Relaxed structures from a DFT study of B at the Σ5 (210)[001] symmetric tilt grain boundary in fcc Ir

They can include metastable forms and reference structures, such as a clean host or a free molecule. Learned potentials proposed many of the starting structures, and made any amorphous part.

A periodic cell (BIr150), relaxed in r2SCAN with the first 25 atoms held:
151
Lattice="9.6125 4.2988 0 0 8.5976 0 0 0 26.6006" pbc="T T T"
Ir 0 0.479 1.174
Ir 1.923 4.778 1.174
Ir 5.767 4.778 1.174
Ir 3.845 9.077 1.174
Ir 7.69 9.077 1.174
Ir 0 3.017 1.84
Ir 3.845 3.017 1.84
Ir 1.923 7.316 1.84
Ir 5.767 7.316 1.84
Ir 7.69 11.615 1.84
Ir 0 2.996 24.702
Ir 3.845 2.996 24.702
Ir 1.923 7.295 24.702
Ir 5.767 7.295 24.702
Ir 7.69 11.594 24.702
Ir 0 0.45 25.368
Ir 1.923 4.749 25.368
Ir 5.767 4.749 25.368
Ir 3.845 9.048 25.368
Ir 7.69 9.048 25.368
Ir 1.922 2.208 26.577
Ir 0 6.507 26.577
Ir 3.845 6.507 26.577
Ir 7.69 6.507 26.577
Ir 5.767 10.806 26.577
Ir 1.922 1.299 2.743
Ir 0 5.6 2.74
Ir 3.845 5.599 2.74
Ir 7.689 5.597 2.743
Ir 5.768 9.896 2.742
Ir 1.923 3.856 3.634
Ir 5.767 3.856 3.636
Ir -0.001 8.155 3.638
Ir 3.845 8.155 3.638
Ir 7.69 8.155 3.636
Ir 0 2.155 4.444
Ir 3.845 2.155 4.444
Ir 1.922 6.455 4.441
Ir 5.767 6.454 4.445
Ir 7.69 10.753 4.445
Ir 3.846 4.73 5.313
Ir 7.688 4.729 5.317
Ir 1.922 9.026 5.317
Ir 5.768 9.027 5.317
Ir 9.61 9.029 5.313
Ir 1.922 3.015 6.202
Ir 5.766 3.013 6.214
Ir 3.846 7.312 6.218
Ir 7.691 7.312 6.214
Ir 9.611 11.61 6.218
Ir -0.001 1.303 6.996
Ir 1.922 5.608 6.986
Ir 5.769 5.604 6.998
Ir 3.845 9.901 6.996
Ir 7.689 9.903 6.998
Ir 0.004 3.889 7.888
Ir 3.842 3.889 7.887
Ir 7.691 3.885 7.899
Ir 1.922 8.182 7.899
Ir 5.767 8.184 7.899
Ir 1.922 2.168 8.75
Ir 0 6.46 8.769
Ir 3.845 6.46 8.77
Ir 7.689 6.457 8.765
Ir 5.768 10.755 8.765
Ir 0.003 0.461 9.587
Ir 1.922 4.754 9.559
Ir 5.765 4.757 9.581
Ir 3.842 9.058 9.587
Ir 7.691 9.056 9.581
Ir 3.853 3.031 10.444
Ir 9.604 7.329 10.444
Ir 1.922 7.305 10.485
Ir 5.771 7.309 10.469
Ir 7.686 11.608 10.468
Ir 1.922 1.254 11.315
Ir 3.854 5.588 11.379
Ir 7.682 5.583 11.372
Ir 5.774 9.882 11.372
Ir 9.603 9.886 11.379
Ir 1.922 3.903 12.045
Ir 5.771 3.832 12.054
Ir 3.865 8.114 12.064
Ir 7.686 8.131 12.054
Ir 9.592 12.412 12.064
B 1.923 2.056 13.27
Ir 4.01 2.084 13.269
Ir 1.923 6.369 13.272
Ir 5.77 6.365 13.271
Ir 9.449 6.381 13.268
Ir 7.689 10.665 13.271
Ir 5.774 3.818 14.485
Ir 1.925 3.893 14.493
Ir 3.866 8.1 14.475
Ir 7.686 8.117 14.485
Ir 9.595 12.399 14.475
Ir 1.923 1.243 15.224
Ir 3.856 5.577 15.162
Ir 7.684 5.573 15.168
Ir 5.775 9.871 15.168
Ir 9.604 9.875 15.162
Ir 3.854 3.018 16.095
Ir 1.924 7.293 16.054
Ir 5.772 7.297 16.072
Ir 9.605 7.317 16.096
Ir 7.688 11.596 16.071
Ir 0.004 0.445 16.951
Ir 1.924 4.738 16.98
Ir 5.768 4.742 16.957
Ir 3.843 9.043 16.951
Ir 7.692 9.04 16.957
Ir 1.923 2.152 17.79
Ir 0.001 6.443 17.771
Ir 3.846 6.444 17.771
Ir 7.69 6.441 17.774
Ir 5.769 10.739 17.774
Ir 7.693 3.869 18.641
Ir 1.924 8.166 18.642
Ir 5.768 8.168 18.641
Ir 0.005 3.873 18.653
Ir 3.843 3.873 18.653
Ir 0 1.285 19.543
Ir 5.769 5.585 19.541
Ir 3.846 9.882 19.542
Ir 7.689 9.884 19.541
Ir 1.923 5.589 19.554
Ir 1.924 2.994 20.337
Ir 5.768 2.993 20.325
Ir 0.001 7.292 20.321
Ir 3.847 7.292 20.322
Ir 7.693 7.292 20.325
Ir 3.846 4.709 21.227
Ir 7.689 4.708 21.224
Ir 1.922 9.006 21.223
Ir 5.769 9.007 21.223
Ir 9.611 9.008 21.227
Ir 0.001 2.133 22.097
Ir 3.846 2.133 22.097
Ir 1.923 6.434 22.099
Ir 5.768 6.433 22.096
Ir 7.691 10.731 22.096
Ir 1.923 3.832 22.904
Ir 5.768 3.833 22.903
Ir 0 8.132 22.901
Ir 3.846 8.132 22.901
Ir 7.691 8.131 22.903
Ir 1.922 1.277 23.796
Ir 0 5.577 23.799
Ir 3.845 5.577 23.799
Ir 7.689 5.575 23.796
Ir 5.768 9.873 23.796

A periodic cell (BIr150), relaxed in r2SCAN with the first 25 atoms held:
151
Lattice="9.6125 4.2988 0 0 8.5976 0 0 0 26.6006" pbc="T T T"
Ir 0 0.479 1.174
Ir 1.923 4.778 1.174
Ir 5.767 4.778 1.174
Ir 3.845 9.077 1.174
Ir 7.69 9.077 1.174
Ir 0 3.017 1.84
Ir 3.845 3.017 1.84
Ir 1.923 7.316 1.84
Ir 5.767 7.316 1.84
Ir 7.69 11.615 1.84
Ir 0 2.996 24.702
Ir 3.845 2.996 24.702
Ir 1.923 7.295 24.702
Ir 5.767 7.295 24.702
Ir 7.69 11.594 24.702
Ir 0 0.45 25.368
Ir 1.923 4.749 25.368
Ir 5.767 4.749 25.368
Ir 3.845 9.048 25.368
Ir 7.69 9.048 25.368
Ir 1.922 2.208 26.577
Ir 0 6.507 26.577
Ir 3.845 6.507 26.577
Ir 7.69 6.507 26.577
Ir 5.767 10.806 26.577
Ir 1.922 1.301 2.743
Ir 0 5.6 2.744
Ir 3.844 5.6 2.744
Ir 7.689 5.6 2.744
Ir 5.767 9.898 2.744
Ir 1.922 3.858 3.643
Ir 5.767 3.859 3.64
Ir -0.001 8.157 3.64
Ir 3.845 8.157 3.64
Ir 7.69 8.158 3.64
Ir 3.845 2.158 4.446
Ir 1.922 6.458 4.448
Ir 5.768 6.457 4.449
Ir 9.611 6.456 4.446
Ir 7.688 10.756 4.449
Ir 3.846 4.734 5.32
Ir 7.688 4.732 5.319
Ir 1.921 9.032 5.319
Ir 5.767 9.031 5.319
Ir 9.608 9.033 5.32
Ir 1.922 3.021 6.21
Ir 5.767 3.018 6.224
Ir -0.001 7.316 6.222
Ir 3.844 7.316 6.222
Ir 7.689 7.316 6.224
Ir 0 1.311 7.003
Ir 1.922 5.607 6.998
Ir 5.768 5.609 7.003
Ir 3.844 9.909 7.003
Ir 7.688 9.908 7.003
Ir 0.001 3.89 7.905
Ir 3.843 3.89 7.905
Ir 7.691 3.892 7.906
Ir 1.922 8.193 7.903
Ir 5.765 8.191 7.906
Ir 1.922 2.167 8.761
Ir 3.845 6.464 8.777
Ir 7.694 6.463 8.776
Ir 5.761 10.762 8.776
Ir 9.611 10.763 8.776
Ir 0.002 0.467 9.584
Ir 1.921 4.763 9.588
Ir 5.762 4.764 9.589
Ir 3.841 9.065 9.584
Ir 7.693 9.063 9.589
Ir 0.01 3.023 10.483
Ir 3.833 3.023 10.483
Ir 1.921 7.316 10.451
Ir 5.776 7.319 10.469
Ir 7.679 11.618 10.469
Ir 3.851 5.592 11.381
Ir 7.682 5.6 11.387
Ir 5.773 9.898 11.387
Ir 9.603 9.891 11.381
Ir 1.921 1.293 11.459
Ir 5.768 3.842 12.06
Ir 1.921 3.868 12.071
Ir 3.872 8.135 12.051
Ir 7.688 8.141 12.06
Ir 9.584 12.432 12.051
Ir 3.913 2.153 13.27
Ir 5.755 6.399 13.271
Ir 1.922 6.486 13.271
Ir 9.543 6.451 13.27
B 1.92 8.718 13.265
Ir 7.701 10.699 13.271
Ir 1.923 3.842 14.469
Ir 5.77 3.819 14.48
Ir 3.872 8.109 14.492
Ir 7.688 8.118 14.48
Ir 9.585 12.408 14.492
Ir 1.922 1.273 15.079
Ir 3.852 5.572 15.159
Ir 7.683 5.581 15.153
Ir 5.774 9.88 15.153
Ir 9.604 9.871 15.159
Ir 0.01 3.002 16.056
Ir 3.834 3.002 16.057
Ir 1.922 7.295 16.088
Ir 5.777 7.298 16.071
Ir 7.68 11.597 16.071
Ir 1.922 4.739 16.95
Ir 5.763 4.74 16.949
Ir 7.693 9.039 16.949
Ir 0.002 0.443 16.955
Ir 3.842 9.042 16.955
Ir 1.922 2.143 17.78
Ir 3.845 6.44 17.763
Ir 7.695 6.439 17.764
Ir 5.762 10.738 17.764
Ir 9.611 10.739 17.764
Ir 0.001 3.866 18.636
Ir 3.844 3.867 18.636
Ir 7.692 3.869 18.635
Ir 1.923 8.17 18.638
Ir 5.766 8.168 18.635
Ir -0.001 1.286 19.536
Ir 1.921 5.582 19.54
Ir 5.768 5.584 19.536
Ir 3.843 9.884 19.536
Ir 7.688 9.883 19.536
Ir 1.923 2.995 20.329
Ir 5.768 2.992 20.315
Ir 0.001 7.29 20.317
Ir 3.845 7.29 20.317
Ir 7.69 7.291 20.314
Ir 3.847 4.708 21.22
Ir 7.689 4.707 21.221
Ir 1.921 9.007 21.221
Ir 5.767 9.006 21.221
Ir 9.609 9.007 21.22
Ir 3.846 2.132 22.095
Ir 1.923 6.432 22.092
Ir 5.769 6.432 22.092
Ir 9.611 6.431 22.095
Ir 7.689 10.731 22.092
Ir 1.922 3.832 22.896
Ir 5.767 3.832 22.9
Ir -0.001 8.131 22.899
Ir 3.845 8.131 22.899
Ir 7.69 8.131 22.899
Ir 1.922 1.276 23.796
Ir 0 5.575 23.795
Ir 3.844 5.575 23.795
Ir 7.689 5.575 23.795
Ir 5.768 9.874 23.795

A periodic cell (BIr150), relaxed in r2SCAN with the first 25 atoms held:
151
Lattice="9.6125 4.2988 0 0 8.5976 0 0 0 26.6006" pbc="T T T"
Ir 0 0.479 1.174
Ir 1.923 4.778 1.174
Ir 5.767 4.778 1.174
Ir 3.845 9.077 1.174
Ir 7.69 9.077 1.174
Ir 0 3.017 1.84
Ir 3.845 3.017 1.84
Ir 1.923 7.316 1.84
Ir 5.767 7.316 1.84
Ir 7.69 11.615 1.84
Ir 0 2.996 24.702
Ir 3.845 2.996 24.702
Ir 1.923 7.295 24.702
Ir 5.767 7.295 24.702
Ir 7.69 11.594 24.702
Ir 0 0.45 25.368
Ir 1.923 4.749 25.368
Ir 5.767 4.749 25.368
Ir 3.845 9.048 25.368
Ir 7.69 9.048 25.368
Ir 1.922 2.208 26.577
Ir 0 6.507 26.577
Ir 3.845 6.507 26.577
Ir 7.69 6.507 26.577
Ir 5.767 10.806 26.577
Ir 1.923 1.3 2.742
Ir 0.001 5.6 2.741
Ir 3.845 5.603 2.737
Ir 7.689 5.6 2.741
Ir 5.766 9.898 2.742
Ir 1.923 3.857 3.634
Ir 5.767 3.857 3.634
Ir 3.845 8.157 3.638
Ir 7.691 8.158 3.638
Ir 9.611 12.457 3.638
Ir 0 2.158 4.443
Ir 3.845 2.156 4.443
Ir 1.922 6.458 4.442
Ir 5.768 6.458 4.442
Ir 7.691 10.755 4.443
Ir 3.845 4.74 5.305
Ir 7.69 4.735 5.314
Ir 1.92 9.032 5.315
Ir 5.769 9.032 5.315
Ir 9.611 9.034 5.313
Ir 1.925 3.019 6.205
Ir 5.765 3.019 6.204
Ir 0.001 7.32 6.218
Ir 3.846 7.317 6.218
Ir 7.689 7.319 6.218
Ir -0.001 1.313 6.998
Ir 1.92 5.613 6.987
Ir 5.77 5.612 6.987
Ir 3.845 9.908 7.001
Ir 7.691 9.91 6.998
Ir 0.002 3.9 7.893
Ir 3.845 3.904 7.86
Ir 7.69 3.901 7.893
Ir 1.921 8.19 7.905
Ir 5.77 8.191 7.905
Ir 1.91 2.176 8.747
Ir 5.781 10.774 8.746
Ir 3.845 6.467 8.776
Ir 7.692 6.467 8.766
Ir 9.611 10.766 8.766
Ir 0.002 0.46 9.584
Ir 1.915 4.764 9.571
Ir 5.775 4.764 9.571
Ir 3.845 9.031 9.551
Ir 7.688 9.058 9.584
Ir 3.845 3.134 10.4
Ir 0 3.033 10.459
Ir 1.9 7.3 10.483
Ir 5.79 7.299 10.484
Ir 7.69 11.631 10.459
Ir 1.78 1.305 11.419
Ir 3.845 5.57 11.38
Ir 7.703 5.594 11.396
Ir 5.91 9.904 11.419
Ir 9.6 9.893 11.397
B 3.845 9.996 11.509
Ir 1.897 3.873 12.072
Ir 5.793 3.874 12.072
Ir 3.845 8.023 12.126
Ir 7.709 8.119 12.075
Ir 9.593 12.418 12.075
Ir 1.919 6.374 13.27
Ir 5.772 6.375 13.27
Ir 9.588 6.382 13.325
Ir 7.716 10.68 13.326
Ir 3.847 2.123 13.462
Ir 1.934 3.812 14.49
Ir 5.76 3.811 14.49
Ir 0.002 8.111 14.487
Ir 3.847 8.123 14.518
Ir 7.691 8.11 14.488
Ir 1.916 1.275 15.184
Ir 0.01 5.571 15.159
Ir 3.846 5.58 15.162
Ir 7.683 5.572 15.159
Ir 5.777 9.872 15.185
Ir 0 2.997 16.066
Ir 3.846 3.016 16.108
Ir 1.921 7.297 16.076
Ir 5.772 7.296 16.076
Ir 7.692 11.594 16.066
Ir 1.925 4.736 16.96
Ir 5.767 4.736 16.96
Ir 9.611 4.735 16.961
Ir 3.846 9.037 16.976
Ir 7.694 9.033 16.961
Ir 1.92 2.14 17.779
Ir 0 6.436 17.769
Ir 3.846 6.437 17.772
Ir 7.692 6.436 17.769
Ir 5.772 10.737 17.779
Ir 0.004 3.865 18.645
Ir 7.689 3.865 18.645
Ir 1.923 8.164 18.646
Ir 5.77 8.164 18.646
Ir 3.846 3.87 18.663
Ir -0.001 1.281 19.544
Ir 1.921 5.582 19.544
Ir 5.769 5.581 19.544
Ir 7.691 9.878 19.544
Ir 3.845 9.881 19.552
Ir 1.923 2.99 20.327
Ir 5.77 2.99 20.327
Ir 0 7.288 20.322
Ir 3.846 7.288 20.323
Ir 7.693 7.288 20.322
Ir 0 4.707 21.227
Ir 3.845 4.708 21.229
Ir 7.689 4.707 21.227
Ir 1.922 9.004 21.225
Ir 5.768 9.004 21.225
Ir 0.001 2.131 22.097
Ir 3.845 2.133 22.099
Ir 1.923 6.431 22.097
Ir 5.768 6.431 22.097
Ir 7.691 10.729 22.097
Ir 1.923 3.832 22.904
Ir 5.768 3.831 22.904
Ir 0 8.13 22.902
Ir 3.845 8.131 22.901
Ir 7.69 8.13 22.901
Ir 1.922 1.276 23.798
Ir 0 5.575 23.798
Ir 3.845 5.576 23.799
Ir 7.69 5.575 23.798
Ir 5.768 9.873 23.798

A periodic cell (BIr150), relaxed in r2SCAN with the first 25 atoms held:
151
Lattice="9.6125 4.2988 0 0 8.5976 0 0 0 26.6006" pbc="T T T"
Ir 0 0.479 1.174
Ir 1.923 4.778 1.174
Ir 5.767 4.778 1.174
Ir 3.845 9.077 1.174
Ir 7.69 9.077 1.174
Ir 0 3.017 1.84
Ir 3.845 3.017 1.84
Ir 1.923 7.316 1.84
Ir 5.767 7.316 1.84
Ir 7.69 11.615 1.84
Ir 0 2.996 24.702
Ir 3.845 2.996 24.702
Ir 1.923 7.295 24.702
Ir 5.767 7.295 24.702
Ir 7.69 11.594 24.702
Ir 0 0.45 25.368
Ir 1.923 4.749 25.368
Ir 5.767 4.749 25.368
Ir 3.845 9.048 25.368
Ir 7.69 9.048 25.368
Ir 1.922 2.208 26.577
Ir 0 6.507 26.577
Ir 3.845 6.507 26.577
Ir 7.69 6.507 26.577
Ir 5.767 10.806 26.577
Ir 1.922 1.3 2.741
Ir 0 5.599 2.741
Ir 3.845 5.6 2.74
Ir 7.69 5.598 2.741
Ir 5.768 9.897 2.742
Ir 1.922 3.857 3.635
Ir 5.768 3.856 3.636
Ir 0 8.155 3.638
Ir 3.845 8.156 3.638
Ir 7.69 8.155 3.638
Ir 0 2.155 4.444
Ir 3.845 2.156 4.441
Ir 1.923 6.454 4.443
Ir 5.767 6.454 4.443
Ir 7.69 10.752 4.444
Ir 0 4.73 5.314
Ir 3.845 4.731 5.311
Ir 7.689 4.73 5.314
Ir 1.921 9.027 5.315
Ir 5.768 9.027 5.315
Ir 1.922 3.013 6.212
Ir 5.769 3.013 6.212
Ir -0.001 7.311 6.217
Ir 3.845 7.311 6.216
Ir 7.691 7.311 6.217
Ir -0.001 1.303 6.995
Ir 1.921 5.604 6.995
Ir 5.769 5.604 6.995
Ir 3.845 9.903 6.987
Ir 7.692 9.901 6.995
Ir 0.003 3.885 7.896
Ir 3.846 3.89 7.878
Ir 7.689 3.885 7.896
Ir 1.923 8.184 7.895
Ir 5.769 8.185 7.895
Ir 1.919 2.161 8.761
Ir 0 6.457 8.772
Ir 3.846 6.459 8.769
Ir 7.691 6.457 8.771
Ir 5.772 10.758 8.761
Ir 1.925 4.757 9.577
Ir 5.766 4.758 9.577
Ir 9.61 4.756 9.577
Ir 3.846 9.058 9.563
Ir 7.693 9.054 9.577
Ir 3.846 3.034 10.431
Ir 0 3.014 10.474
Ir 1.92 7.314 10.464
Ir 5.771 7.314 10.465
Ir 7.691 11.612 10.474
Ir 1.915 1.29 11.357
Ir 0.008 5.587 11.382
Ir 3.845 5.598 11.379
Ir 7.683 5.588 11.382
Ir 5.776 9.887 11.357
Ir 1.934 3.831 12.049
Ir 5.757 3.831 12.048
Ir 3.845 8.146 12.025
Ir 0 8.131 12.053
Ir 7.691 8.13 12.053
Ir 3.846 2.147 13.079
Ir 9.591 6.385 13.219
Ir 7.714 10.686 13.218
Ir 1.915 6.369 13.275
Ir 5.777 6.369 13.275
Ir 3.847 8 14.411
Ir 1.898 3.854 14.467
Ir 5.796 3.854 14.468
Ir 7.71 8.099 14.465
Ir 9.596 12.398 14.465
B 3.846 9.975 15.02
Ir 1.783 1.288 15.121
Ir 7.705 5.578 15.146
Ir 5.91 9.886 15.12
Ir 9.601 9.877 15.145
Ir 3.847 5.553 15.165
Ir 0.002 3.016 16.08
Ir 3.847 3.114 16.137
Ir 1.902 7.282 16.056
Ir 5.792 7.281 16.056
Ir 7.691 11.613 16.08
Ir 0.003 0.439 16.954
Ir 1.917 4.743 16.966
Ir 5.776 4.744 16.966
Ir 3.846 9.01 16.985
Ir 7.689 9.036 16.954
Ir 1.911 2.154 17.793
Ir -0.001 6.446 17.774
Ir 3.846 6.445 17.765
Ir 7.693 6.446 17.774
Ir 5.782 10.752 17.793
Ir 0.002 3.879 18.646
Ir 7.691 3.88 18.647
Ir 1.923 8.17 18.636
Ir 5.771 8.17 18.636
Ir 3.846 3.882 18.68
Ir 0 1.29 19.54
Ir 3.845 9.885 19.537
Ir 7.692 9.887 19.54
Ir 1.921 5.59 19.551
Ir 5.77 5.59 19.551
Ir 1.926 2.996 20.334
Ir 5.767 2.995 20.334
Ir 0.003 7.296 20.321
Ir 3.847 7.293 20.322
Ir 7.691 7.296 20.321
Ir 0 4.711 21.226
Ir 3.845 4.716 21.234
Ir 7.691 4.711 21.226
Ir 1.921 9.008 21.224
Ir 5.769 9.009 21.224
Ir 0 2.134 22.097
Ir 3.846 2.132 22.097
Ir 1.923 6.434 22.099
Ir 5.768 6.434 22.099
Ir 7.691 10.731 22.097
Ir 1.923 3.832 22.904
Ir 5.768 3.832 22.904
Ir -0.001 8.133 22.901
Ir 3.846 8.132 22.901
Ir 7.691 8.133 22.901
Ir 1.923 1.277 23.797
Ir 0 5.577 23.798
Ir 3.845 5.579 23.802
Ir 7.689 5.577 23.798
Ir 5.767 9.874 23.797

A periodic cell (BIr149), relaxed in r2SCAN with the first 25 atoms held:
150
Lattice="9.6125 4.2988 0 0 8.5976 0 0 0 26.6006" pbc="T T T"
Ir 0 0.479 1.174
Ir 1.923 4.778 1.174
Ir 5.767 4.778 1.174
Ir 3.845 9.077 1.174
Ir 7.69 9.077 1.174
Ir 0 3.017 1.84
Ir 3.845 3.017 1.84
Ir 1.923 7.316 1.84
Ir 5.767 7.316 1.84
Ir 7.69 11.615 1.84
Ir 0 2.996 24.702
Ir 3.845 2.996 24.702
Ir 1.923 7.295 24.702
Ir 5.767 7.295 24.702
Ir 7.69 11.594 24.702
Ir 0 0.45 25.368
Ir 1.923 4.749 25.368
Ir 5.767 4.749 25.368
Ir 3.845 9.048 25.368
Ir 7.69 9.048 25.368
Ir 1.922 2.208 26.577
Ir 0 6.507 26.577
Ir 3.845 6.507 26.577
Ir 7.69 6.507 26.577
Ir 5.767 10.806 26.577
Ir 1.922 1.298 2.755
Ir 0.001 5.598 2.76
Ir 3.843 5.598 2.759
Ir 7.69 5.6 2.753
Ir 5.766 9.899 2.751
Ir 1.921 3.858 3.648
Ir 0 8.158 3.649
Ir 5.767 3.862 3.65
Ir 3.842 8.157 3.653
Ir 7.688 8.16 3.651
Ir 0 2.161 4.463
Ir 3.842 2.161 4.463
Ir 1.921 6.451 4.483
Ir 5.768 6.457 4.461
Ir 7.688 10.758 4.46
Ir 3.846 4.733 5.343
Ir 7.689 4.734 5.334
Ir 1.92 9.035 5.338
Ir 5.764 9.033 5.334
Ir 9.606 9.034 5.344
Ir 5.759 3.023 6.236
Ir 3.844 7.315 6.24
Ir 7.692 7.319 6.237
Ir 9.608 11.616 6.245
Ir 1.922 3.025 6.252
Ir 0.003 1.313 7.023
Ir 1.923 5.606 7.05
Ir 5.774 5.615 7.039
Ir 3.842 9.911 7.022
Ir 7.68 9.91 7.028
Ir 0.005 3.889 7.943
Ir 7.685 3.896 7.918
Ir 1.92 8.192 7.928
Ir 5.759 8.191 7.92
Ir 3.839 3.89 7.96
Ir 1.913 2.183 8.835
Ir 3.844 6.46 8.806
Ir 7.692 6.472 8.797
Ir 5.765 10.766 8.784
Ir 9.606 10.759 8.807
Ir 5.774 4.761 9.61
Ir 9.61 4.771 9.606
Ir 3.841 9.084 9.611
Ir 7.69 9.061 9.601
Ir 1.899 4.766 9.658
Ir 1.917 7.308 10.522
Ir 5.774 7.336 10.493
Ir 7.682 11.626 10.487
Ir 0.04 3.032 10.572
Ir 3.753 3.033 10.587
Ir 1.888 1.276 11.375
Ir 7.684 5.609 11.411
Ir 5.779 9.895 11.394
Ir 9.581 9.904 11.395
Ir 3.813 5.602 11.464
Ir 5.776 3.842 12.069
Ir 3.853 8.161 12.07
Ir 7.711 8.151 12.064
Ir 9.587 12.45 12.068
B 3.093 3.959 12.481
Ir 3.872 2.096 13.238
Ir 1.893 6.423 13.273
Ir 5.79 6.407 13.288
Ir 9.603 6.39 13.278
Ir 7.667 10.695 13.282
Ir 1.945 3.835 14.204
Ir 5.789 3.835 14.478
Ir 0.003 8.123 14.468
Ir 3.853 8.119 14.473
Ir 7.683 8.127 14.469
Ir 1.918 1.304 15.108
Ir 0.016 5.57 15.083
Ir 3.848 5.586 15.12
Ir 7.691 5.584 15.132
Ir 5.766 9.88 15.132
Ir 0.009 3.005 15.993
Ir 3.822 3.017 15.992
Ir 1.921 7.299 16.033
Ir 5.772 7.308 16.046
Ir 7.694 11.597 16.042
Ir 0.009 0.451 16.925
Ir 1.918 4.732 16.878
Ir 5.772 4.748 16.934
Ir 3.838 9.046 16.929
Ir 7.688 9.045 16.931
Ir 1.919 2.156 17.719
Ir 0 6.437 17.724
Ir 3.845 6.438 17.729
Ir 7.697 6.445 17.743
Ir 5.753 10.75 17.731
Ir 0.001 3.87 18.6
Ir 3.841 3.869 18.598
Ir 7.692 3.868 18.615
Ir 1.921 8.169 18.614
Ir 5.764 8.173 18.618
Ir -0.001 1.286 19.516
Ir 1.922 5.577 19.49
Ir 5.775 5.587 19.513
Ir 3.84 9.884 19.516
Ir 7.684 9.884 19.513
Ir 1.922 2.994 20.29
Ir 5.764 2.995 20.294
Ir 0 7.288 20.292
Ir 3.845 7.289 20.292
Ir 7.692 7.295 20.299
Ir 3.845 4.708 21.196
Ir 7.691 4.707 21.204
Ir 1.922 9.007 21.202
Ir 5.765 9.008 21.205
Ir 9.611 9.007 21.199
Ir 0.001 2.133 22.079
Ir 3.844 2.134 22.079
Ir 1.923 6.427 22.065
Ir 5.768 6.432 22.079
Ir 7.687 10.731 22.078
Ir 1.921 3.832 22.887
Ir 5.767 3.835 22.887
Ir 0.001 8.131 22.886
Ir 3.844 8.131 22.887
Ir 7.69 8.134 22.888
Ir 1.923 1.274 23.784
Ir 0 5.574 23.782
Ir 3.844 5.574 23.781
Ir 7.69 5.575 23.785
Ir 5.766 9.875 23.786
